Relaxed structures from a DFT study of gaseous Si(nBu)F3; name: butyltrifluorosilane

They can include metastable forms and fragments. An ion may have rearranged or come apart. Learned potentials proposed many of the starting structures.

The neutral form of Si(nBu)F3 (4 C, 3 F, 9 H and 1 Si atoms, singlet), relaxed in ωB97X-D3(BJ):
17
pbc="F F F"
Si 0.902 -2.433 -0.908
C -1.234 1.993 1.248
C -0.227 1.463 0.229
C -0.178 -0.065 0.177
C 0.834 -0.602 -0.847
H -1.248 3.094 1.266
H -0.991 1.644 2.265
H -2.254 1.648 1.013
H -0.472 1.85 -0.776
H 0.782 1.847 0.465
H 0.068 -0.455 1.18
H -1.185 -0.453 -0.059
H 1.849 -0.23 -0.62
H 0.593 -0.235 -1.86
F 1.311 -3.051 0.494
F 1.953 -2.955 -1.974
F -0.504 -3.06 -1.292

The cation of Si(nBu)F3 (4 C, 3 F, 9 H and 1 Si atoms, charge +1, doublet), relaxed in ωB97X-D3(BJ):
17
pbc="F F F"
Si 1.001 -2.55 -0.284
C -1.524 2.045 0.486
C -0.173 1.587 0.033
C -0.231 -0.177 0.073
C 1.085 -0.618 -0.38
H -1.456 3.154 0.455
H -1.759 1.762 1.521
H -2.338 1.749 -0.191
H 0.075 1.806 -1.014
H 0.659 1.825 0.709
H -0.469 -0.364 1.129
H -1.072 -0.39 -0.6
H 1.933 -0.389 0.286
H 1.322 -0.436 -1.441
F 0.732 -2.926 1.209
F 2.386 -3.06 -0.782
F -0.17 -3.016 -1.208

The anion of Si(nBu)F3 (4 C, 3 F, 9 H and 1 Si atoms, charge -1, doublet), relaxed in ωB97X-D3(BJ):
17
pbc="F F F"
Si -0.5 0.503 -2.098
C -0.153 0.736 1.916
C -0.69 -0.475 1.152
C 0.326 -1.108 0.192
C 0.835 -0.17 -0.911
H 0.048 1.571 1.227
H 0.786 0.491 2.446
H -0.88 1.091 2.666
H -1.579 -0.167 0.575
H -1.03 -1.244 1.873
H 1.175 -1.501 0.79
H -0.146 -1.987 -0.283
H 1.379 0.686 -0.473
H 1.558 -0.716 -1.543
F -0.659 -0.942 -3.004
F -0.821 1.954 -1.241
F 0.351 1.278 -3.285
